Relaxed structures: P63/mmc WS2(0001) on P21/c La2Si2O7(011)

10 cells of WS2(0001) on 1 of La2Si2O7(011), with [1-100] along [100]; the film is strained by −0.2% and −1.2% in the plane and +0.9% along its normal. The learned potential PET-MAD placed the film on the substrate, for up to three pairs of terminations. DFT then relaxed up to 6 Å on each side of the interface, with the rest of the substrate held and the rest of the film rigid, and the same atoms of each slab alone.

The strained slab of P63/mmc WS2(0001) alone (80 S and 40 W atoms), relaxed in r2SCAN+rVV10:
120
Lattice="5.4243 0 0 -0.0936 15.7818 0 0 0 35.84" pbc="T T F"
S 2.982 0.749 6.938
S 0.26 2.327 6.938
S 2.963 3.905 6.938
S 0.241 5.483 6.938
S 2.945 7.062 6.938
S 0.222 8.64 6.938
S 2.926 10.218 6.938
S 0.204 11.796 6.938
S 2.907 13.374 6.938
S 0.185 14.953 6.938
W 1.171 0.751 8.509
W 3.874 2.329 8.509
W 1.152 3.907 8.509
W 3.855 5.485 8.509
W 1.134 7.063 8.509
W 3.836 8.642 8.509
W 1.115 10.22 8.509
W 3.818 11.798 8.509
W 1.096 13.376 8.509
W 3.799 14.954 8.509
S 2.981 0.749 10.079
S 0.26 2.327 10.079
S 2.962 3.905 10.079
S 0.242 5.483 10.079
S 2.944 7.062 10.079
S 0.223 8.64 10.079
S 2.925 10.218 10.079
S 0.205 11.796 10.078
S 2.906 13.374 10.079
S 0.186 14.953 10.079
S 4.804 0.745 13.195
S 2.083 2.323 13.195
S 4.785 3.902 13.195
S 2.064 5.48 13.195
S 4.767 7.058 13.195
S 2.045 8.636 13.195
S 4.748 10.214 13.195
S 2.027 11.792 13.195
S 4.729 13.371 13.195
S 2.008 14.949 13.195
W 1.191 0.743 14.765
W 3.894 2.321 14.765
W 1.172 3.9 14.765
W 3.875 5.478 14.765
W 1.154 7.056 14.765
W 3.857 8.634 14.765
W 1.135 10.212 14.765
W 3.838 11.791 14.765
W 1.116 13.369 14.765
W 3.819 14.947 14.765
S 4.805 0.745 16.335
S 2.083 2.323 16.335
S 4.786 3.901 16.335
S 2.065 5.479 16.335
S 4.767 7.057 16.335
S 2.046 8.636 16.335
S 4.749 10.214 16.335
S 2.027 11.792 16.335
S 4.73 13.37 16.335
S 2.008 14.948 16.335
S 1.19 0.745 19.461
S 3.893 2.323 19.461
S 1.171 3.901 19.461
S 3.874 5.479 19.461
S 1.152 7.058 19.461
S 3.855 8.636 19.461
S 1.134 10.214 19.461
S 3.837 11.792 19.461
S 1.115 13.37 19.461
S 3.818 14.948 19.461
W 4.803 0.747 21.03
W 2.082 2.325 21.03
W 4.785 3.903 21.03
W 2.063 5.482 21.03
W 4.766 7.06 21.03
W 2.044 8.638 21.03
W 4.747 10.216 21.03
W 2.026 11.794 21.03
W 4.728 13.372 21.03
W 2.007 14.951 21.03
S 1.189 0.746 22.6
S 3.892 2.324 22.6
S 1.17 3.902 22.6
S 3.873 5.481 22.6
S 1.151 7.059 22.6
S 3.854 8.637 22.6
S 1.133 10.215 22.6
S 3.836 11.793 22.6
S 1.114 13.371 22.6
S 3.817 14.949 22.6
S 4.801 0.747 25.655
S 2.08 2.326 25.655
S 4.783 3.904 25.655
S 2.061 5.482 25.655
S 4.764 7.06 25.655
S 2.042 8.638 25.655
S 4.745 10.216 25.655
S 2.024 11.795 25.655
S 4.727 13.373 25.655
S 2.005 14.951 25.655
W 1.189 0.747 27.224
W 3.892 2.325 27.224
W 1.171 3.903 27.224
W 3.873 5.481 27.224
W 1.152 7.059 27.224
W 3.855 8.638 27.224
W 1.133 10.216 27.224
W 3.836 11.794 27.224
W 1.115 13.372 27.224
W 3.817 14.95 27.224
S 4.801 0.747 28.793
S 2.08 2.326 28.793
S 4.783 3.904 28.793
S 2.061 5.482 28.793
S 4.764 7.06 28.793
S 2.042 8.638 28.793
S 4.745 10.217 28.793
S 2.024 11.795 28.793
S 4.727 13.373 28.793
S 2.005 14.951 28.793
